Relaxed structures from a DFT study of SiMe3Cl adsorbed on Si0.5Ge0.5(100), with OH on each dimer's Si and H on its Ge, on alternate sides of the row

They can include metastable forms and reference structures, such as a clean host or a free molecule. Learned potentials proposed many of the starting structures, and made any amorphous part.

A slab (C3ClGe28H33O4Si29), relaxed in r2SCAN+rVV10 with the first 32 atoms held:
98
Lattice="11.0667 0 0 0 11.0667 0 0 0 32" pbc="T T F"
H 3.598 0.842 5.015
H 9.121 0.841 5.006
H 4.704 1.916 5.021
H 10.257 1.954 5.036
H 0.807 3.582 5.037
H 6.372 3.599 5.017
H 1.93 4.685 5.029
H 7.483 4.721 5.046
H 9.133 6.326 5.044
H 3.584 6.371 5
H 4.724 7.489 5.036
H 10.237 7.505 5.044
H 0.831 9.102 5.049
H 6.342 9.119 5.042
H 1.928 10.234 5.017
H 7.467 10.225 5.018
Ge 2.767 0 5.959
Ge 8.3 0 5.959
Si 0 2.767 5.959
Ge 5.533 2.767 5.959
Ge 2.767 5.533 5.959
Si 8.3 5.533 5.959
Si 0 8.3 5.959
Si 5.533 8.3 5.959
Si 1.383 1.383 7.343
Ge 6.917 1.383 7.343
Si 4.15 4.15 7.343
Ge 9.683 4.15 7.343
Si 1.383 6.917 7.343
Si 6.917 6.917 7.343
Ge 4.15 9.683 7.343
Ge 9.683 9.683 7.343
Si 2.723 2.81 8.673
Si 0.048 5.517 8.703
Ge 5.537 5.528 8.722
Ge 2.755 8.274 8.741
Si 8.258 8.304 8.687
Si 5.548 11.051 8.714
Ge 0.001 0.041 8.761
Ge 8.332 2.739 8.787
Ge 4.118 1.394 9.985
Ge 9.662 6.903 9.991
Si 1.366 4.132 10.13
Si 6.937 4.16 10.068
Si 1.397 9.694 10.059
Si 9.718 1.397 10.225
Ge 4.162 6.912 10.218
Ge 6.907 9.669 10.162
Si 2.773 11.056 11.348
Ge 5.531 2.78 11.383
Si 8.286 5.54 11.365
Ge 11.052 8.322 11.378
Si 0.035 2.772 11.569
Ge 2.726 5.489 11.618
Si 5.542 8.299 11.624
Ge 8.341 11.06 11.627
Si 1.452 1.291 12.801
Si 6.983 6.84 12.839
Si 4.089 9.761 12.815
Ge 6.838 1.43 12.935
Ge 9.65 4.242 12.863
Ge 1.284 6.971 12.943
Si 9.764 9.611 12.919
Ge 4.221 4.09 12.973
Si 5.009 0.421 14.106
Ge 3.265 2.154 14.128
Si 6.075 5.086 14.141
Ge 8.774 7.792 14.124
Ge 2.26 8.89 14.087
Si 0.492 10.608 14.068
Ge 7.785 3.324 14.151
Si 10.505 6.068 14.171
H 2.677 8.568 15.531
H 2.824 2.457 15.577
H 8.182 2.974 15.598
H 8.35 8.161 15.552
O 5.365 10.929 15.631
O 0.051 11.053 15.609
O 5.779 5.55 15.7
O 10.78 5.702 15.758
H 0.616 0.641 16.029
H 0.62 5.483 16.007
H 4.862 5.499 15.998
H 6.016 0.367 16.126
Cl 2.757 5.369 16.767
H 4.332 8.38 17.061
H 1.158 8.337 17.252
H 5.251 7.202 17.999
C 4.363 7.837 18.007
C 1.246 7.794 18.194
Si 2.83 6.84 18.305
H 0.381 7.134 18.282
H 4.48 8.571 18.809
H 1.201 8.525 19.007
H 3.836 5.242 19.901
C 2.94 5.865 19.883
H 2.071 5.218 20.01
H 2.984 6.543 20.74

A slab (C3ClGe28H33O4Si29), relaxed in r2SCAN+rVV10 with the first 32 atoms held:
98
Lattice="11.0667 0 0 0 11.0667 0 0 0 32" pbc="T T F"
H 3.598 0.842 5.015
H 9.121 0.841 5.006
H 4.704 1.916 5.021
H 10.257 1.954 5.036
H 0.807 3.582 5.037
H 6.372 3.599 5.017
H 1.93 4.685 5.029
H 7.483 4.721 5.046
H 9.133 6.326 5.044
H 3.584 6.371 5
H 4.724 7.489 5.036
H 10.237 7.505 5.044
H 0.831 9.102 5.049
H 6.342 9.119 5.042
H 1.928 10.234 5.017
H 7.467 10.225 5.018
Ge 2.767 0 5.959
Ge 8.3 0 5.959
Si 0 2.767 5.959
Ge 5.533 2.767 5.959
Ge 2.767 5.533 5.959
Si 8.3 5.533 5.959
Si 0 8.3 5.959
Si 5.533 8.3 5.959
Si 1.383 1.383 7.343
Ge 6.917 1.383 7.343
Si 4.15 4.15 7.343
Ge 9.683 4.15 7.343
Si 1.383 6.917 7.343
Si 6.917 6.917 7.343
Ge 4.15 9.683 7.343
Ge 9.683 9.683 7.343
Si 2.724 2.808 8.673
Si 0.046 5.519 8.703
Ge 5.537 5.53 8.722
Ge 2.756 8.274 8.742
Si 8.256 8.306 8.687
Si 5.547 11.05 8.715
Ge 0.002 0.04 8.761
Ge 8.332 2.739 8.787
Ge 4.116 1.389 9.988
Ge 9.661 6.909 9.989
Si 1.37 4.135 10.126
Si 6.934 4.159 10.066
Si 1.399 9.695 10.061
Si 9.715 1.393 10.222
Ge 4.165 6.915 10.22
Ge 6.903 9.666 10.166
Ge 5.531 2.776 11.379
Si 8.278 5.549 11.36
Ge 11.051 8.327 11.378
Si 2.776 11.05 11.359
Si 0.04 2.766 11.556
Ge 2.731 5.492 11.615
Si 5.538 8.302 11.638
Ge 8.337 11.057 11.629
Si 1.45 1.292 12.799
Ge 9.644 4.231 12.829
Si 4.083 9.758 12.844
Ge 6.822 1.414 12.935
Si 6.987 6.847 12.852
Ge 1.29 6.979 12.936
Si 9.763 9.612 12.922
Ge 4.226 4.093 12.966
Si 4.989 0.432 14.13
Ge 3.254 2.172 14.124
Ge 7.784 3.315 14.112
Si 6.08 5.087 14.139
Si 10.524 6.026 14.135
Ge 8.8 7.779 14.13
Ge 2.249 8.889 14.123
Si 0.485 10.616 14.071
H 8.235 2.971 15.54
O 0.025 0.024 15.6
H 2.805 2.492 15.568
H 8.382 8.139 15.564
H 2.641 8.551 15.573
O 10.859 5.469 15.667
O 5.773 5.608 15.68
O 5.33 10.973 15.662
H 0.613 0.657 16.023
H 0.261 6.08 16.242
H 5.497 0.613 16.299
H 5.599 4.908 16.321
H 8.487 1.094 16.801
Cl 5.552 2.72 17.404
H 8.627 4.236 17.366
C 8.185 0.965 17.841
H 7.545 0.082 17.898
H 9.089 0.756 18.42
C 8.3 4.036 18.387
Si 7.333 2.46 18.53
H 7.708 4.888 18.729
H 9.192 3.973 19.017
H 6.119 1.291 20.339
C 6.755 2.175 20.273
H 6.19 3.03 20.648
H 7.613 2.022 20.933

A slab (C3ClGe28H33O4Si29), relaxed in r2SCAN+rVV10 with the first 32 atoms held:
98
Lattice="11.0667 0 0 0 11.0667 0 0 0 32" pbc="T T F"
H 3.598 0.842 5.015
H 9.121 0.841 5.006
H 4.704 1.916 5.021
H 10.257 1.954 5.036
H 0.807 3.582 5.037
H 6.372 3.599 5.017
H 1.93 4.685 5.029
H 7.483 4.721 5.046
H 9.133 6.326 5.044
H 3.584 6.371 5
H 4.724 7.489 5.036
H 10.237 7.505 5.044
H 0.831 9.102 5.049
H 6.342 9.119 5.042
H 1.928 10.234 5.017
H 7.467 10.225 5.018
Ge 2.767 0 5.959
Ge 8.3 0 5.959
Si 0 2.767 5.959
Ge 5.533 2.767 5.959
Ge 2.767 5.533 5.959
Si 8.3 5.533 5.959
Si 0 8.3 5.959
Si 5.533 8.3 5.959
Si 1.383 1.383 7.343
Ge 6.917 1.383 7.343
Si 4.15 4.15 7.343
Ge 9.683 4.15 7.343
Si 1.383 6.917 7.343
Si 6.917 6.917 7.343
Ge 4.15 9.683 7.343
Ge 9.683 9.683 7.343
Si 2.723 2.809 8.676
Si 0.049 5.517 8.701
Ge 5.538 5.529 8.723
Ge 2.754 8.274 8.739
Si 8.257 8.306 8.689
Si 5.546 11.054 8.715
Ge 0 0.042 8.761
Ge 8.331 2.737 8.786
Ge 4.117 1.392 9.993
Ge 9.666 6.905 9.987
Si 1.363 4.131 10.131
Si 6.936 4.157 10.067
Si 1.398 9.694 10.056
Si 9.714 1.396 10.225
Ge 4.163 6.915 10.216
Ge 6.905 9.676 10.164
Ge 5.532 2.781 11.388
Si 8.296 5.533 11.357
Ge 11.05 8.327 11.375
Si 2.773 11.047 11.354
Ge 8.336 0 11.636
Si 0.03 2.767 11.569
Ge 2.723 5.496 11.612
Si 5.537 8.309 11.623
Si 1.443 1.28 12.794
Si 6.992 6.846 12.811
Si 4.086 9.76 12.838
Ge 9.65 4.239 12.869
Ge 1.292 6.986 12.937
Si 9.764 9.614 12.92
Ge 6.832 1.437 12.95
Ge 4.208 4.092 12.969
Si 4.999 0.432 14.121
Ge 3.247 2.156 14.112
Si 6.06 5.107 14.107
Ge 8.786 7.779 14.115
Ge 2.261 8.886 14.125
Si 0.488 10.604 14.081
Ge 7.773 3.338 14.16
Si 10.529 6.063 14.164
H 2.772 2.453 15.546
H 8.342 8.137 15.545
H 8.162 3.009 15.613
O 5.644 5.619 15.639
H 2.662 8.54 15.57
O 5.338 10.948 15.647
O -0.001 11.051 15.6
O 10.824 5.71 15.75
H 6.126 6.392 15.95
H 0.65 5.456 16.008
H 0.637 0.447 16.15
H 5.699 0.523 16.267
H 3.118 5.273 16.319
H 5.42 3.194 16.699
H 1.929 4.108 16.969
C 2.644 4.892 17.229
H 4.312 1.98 17.391
C 4.948 2.838 17.619
H 2.11 5.707 17.724
H 5.73 2.517 18.311
H 5.577 6.032 18.342
Si 3.934 4.201 18.388
C 4.992 5.538 19.12
H 4.38 6.29 19.621
H 5.685 5.125 19.855
Cl 2.879 3.326 19.957

A slab (C3ClGe28H33O4Si29), relaxed in r2SCAN+rVV10 with the first 32 atoms held:
98
Lattice="11.0667 0 0 0 11.0667 0 0 0 32" pbc="T T F"
H 3.598 0.842 5.015
H 9.121 0.841 5.006
H 4.704 1.916 5.021
H 10.257 1.954 5.036
H 0.807 3.582 5.037
H 6.372 3.599 5.017
H 1.93 4.685 5.029
H 7.483 4.721 5.046
H 9.133 6.326 5.044
H 3.584 6.371 5
H 4.724 7.489 5.036
H 10.237 7.505 5.044
H 0.831 9.102 5.049
H 6.342 9.119 5.042
H 1.928 10.234 5.017
H 7.467 10.225 5.018
Ge 2.767 0 5.959
Ge 8.3 0 5.959
Si 0 2.767 5.959
Ge 5.533 2.767 5.959
Ge 2.767 5.533 5.959
Si 8.3 5.533 5.959
Si 0 8.3 5.959
Si 5.533 8.3 5.959
Si 1.383 1.383 7.343
Ge 6.917 1.383 7.343
Si 4.15 4.15 7.343
Ge 9.683 4.15 7.343
Si 1.383 6.917 7.343
Si 6.917 6.917 7.343
Ge 4.15 9.683 7.343
Ge 9.683 9.683 7.343
Si 2.722 2.808 8.676
Si 0.049 5.515 8.704
Ge 5.536 5.53 8.721
Ge 2.754 8.277 8.74
Si 8.257 8.304 8.689
Si 5.545 11.052 8.715
Ge 0.002 0.041 8.762
Ge 8.335 2.737 8.784
Ge 4.114 1.389 9.992
Ge 9.665 6.903 9.99
Si 1.365 4.13 10.135
Si 6.937 4.156 10.058
Si 1.401 9.697 10.062
Si 9.72 1.399 10.224
Ge 4.158 6.914 10.215
Ge 6.905 9.672 10.163
Ge 5.532 2.783 11.374
Si 8.285 5.532 11.357
Ge 11.056 8.323 11.374
Si 2.767 11.058 11.368
Si 0.037 2.764 11.579
Ge 2.727 5.491 11.616
Si 5.534 8.304 11.622
Ge 8.342 11.065 11.625
Si 1.456 1.298 12.832
Si 6.975 6.836 12.818
Si 4.086 9.76 12.837
Ge 6.831 1.433 12.929
Ge 9.639 4.23 12.864
Ge 1.283 6.972 12.941
Si 9.778 9.626 12.909
Ge 4.22 4.086 12.963
Si 5.007 0.434 14.112
Si 6.074 5.079 14.129
Ge 8.785 7.785 14.071
Ge 2.258 8.876 14.116
Si 0.504 10.613 14.093
Ge 3.267 2.171 14.151
Ge 7.777 3.318 14.163
Si 10.509 6.043 14.156
H 8.325 8.144 15.492
O 0.154 0.078 15.622
H 2.847 2.507 15.59
H 8.168 2.974 15.612
H 2.664 8.535 15.566
O 5.407 10.944 15.63
O 5.783 5.492 15.714
O 10.81 5.549 15.705
H 5.109 6.161 15.86
H 5.934 0.478 16.164
H 0.027 10.443 16.273
H 10.895 6.253 16.359
H 8.051 10.108 16.588
H 7.785 7.033 17.397
Cl 10.88 8.433 17.504
H 8.986 0.124 17.63
C 8.308 10.335 17.624
H 7.39 10.623 18.147
C 8.016 7.338 18.419
Si 9.054 8.871 18.491
H 8.517 6.505 18.916
H 7.068 7.513 18.937
C 9.539 9.294 20.234
H 10.201 10.161 20.26
H 10.05 8.46 20.716
H 8.65 9.531 20.823

A slab (Ge28H24O4Si28), relaxed in r2SCAN+rVV10 with the first 32 atoms held:
84
Lattice="11.0667 0 0 0 11.0667 0 0 0 28" pbc="T T F"
H 3.598 0.842 5.015
H 9.121 0.841 5.006
H 4.704 1.916 5.021
H 10.257 1.954 5.036
H 0.807 3.582 5.037
H 6.372 3.599 5.017
H 1.93 4.685 5.029
H 7.483 4.721 5.046
H 9.133 6.326 5.044
H 3.584 6.371 5
H 4.724 7.489 5.036
H 10.237 7.505 5.044
H 0.831 9.102 5.049
H 6.342 9.119 5.042
H 1.928 10.234 5.017
H 7.467 10.225 5.018
Ge 2.767 0 5.959
Ge 8.3 0 5.959
Si 0 2.767 5.959
Ge 5.533 2.767 5.959
Ge 2.767 5.533 5.959
Si 8.3 5.533 5.959
Si 0 8.3 5.959
Si 5.533 8.3 5.959
Si 1.383 1.383 7.343
Ge 6.917 1.383 7.343
Si 4.15 4.15 7.343
Ge 9.683 4.15 7.343
Si 1.383 6.917 7.343
Si 6.917 6.917 7.343
Ge 4.15 9.683 7.343
Ge 9.683 9.683 7.343
Si 2.723 2.809 8.674
Si 0.047 5.516 8.703
Ge 5.537 5.529 8.721
Ge 2.755 8.275 8.741
Si 8.257 8.305 8.688
Si 5.547 11.051 8.715
Ge 0.001 0.042 8.761
Ge 8.334 2.738 8.787
Ge 4.116 1.389 9.988
Ge 9.662 6.904 9.991
Si 1.364 4.131 10.13
Si 6.936 4.159 10.065
Si 1.398 9.697 10.059
Si 9.718 1.396 10.225
Ge 4.165 6.914 10.217
Ge 6.906 9.671 10.165
Ge 5.532 2.78 11.377
Si 8.284 5.539 11.364
Ge 11.052 8.325 11.373
Si 2.77 11.055 11.358
Si 0.035 2.767 11.572
Ge 2.727 5.491 11.609
Si 5.54 8.304 11.63
Ge 8.341 11.062 11.631
Si 1.451 1.29 12.813
Si 6.988 6.844 12.84
Si 4.083 9.761 12.832
Ge 6.832 1.432 12.935
Ge 9.644 4.236 12.861
Ge 1.289 6.977 12.933
Si 9.768 9.612 12.918
Ge 4.223 4.094 12.96
Si 5.005 0.429 14.112
Ge 3.265 2.169 14.128
Si 6.072 5.086 14.136
Ge 8.789 7.789 14.128
Ge 2.26 8.88 14.116
Si 0.492 10.601 14.079
Ge 7.777 3.323 14.158
Si 10.518 6.061 14.157
H 2.827 2.495 15.573
H 8.175 2.98 15.605
H 8.363 8.153 15.557
H 2.665 8.539 15.562
O 5.367 10.929 15.63
O 0.006 11.037 15.605
O 5.747 5.49 15.71
O 10.813 5.706 15.747
H 0.432 5.058 15.933
H 5.54 6.41 15.895
H 0.667 0.386 16.166
H 5.911 0.427 16.185
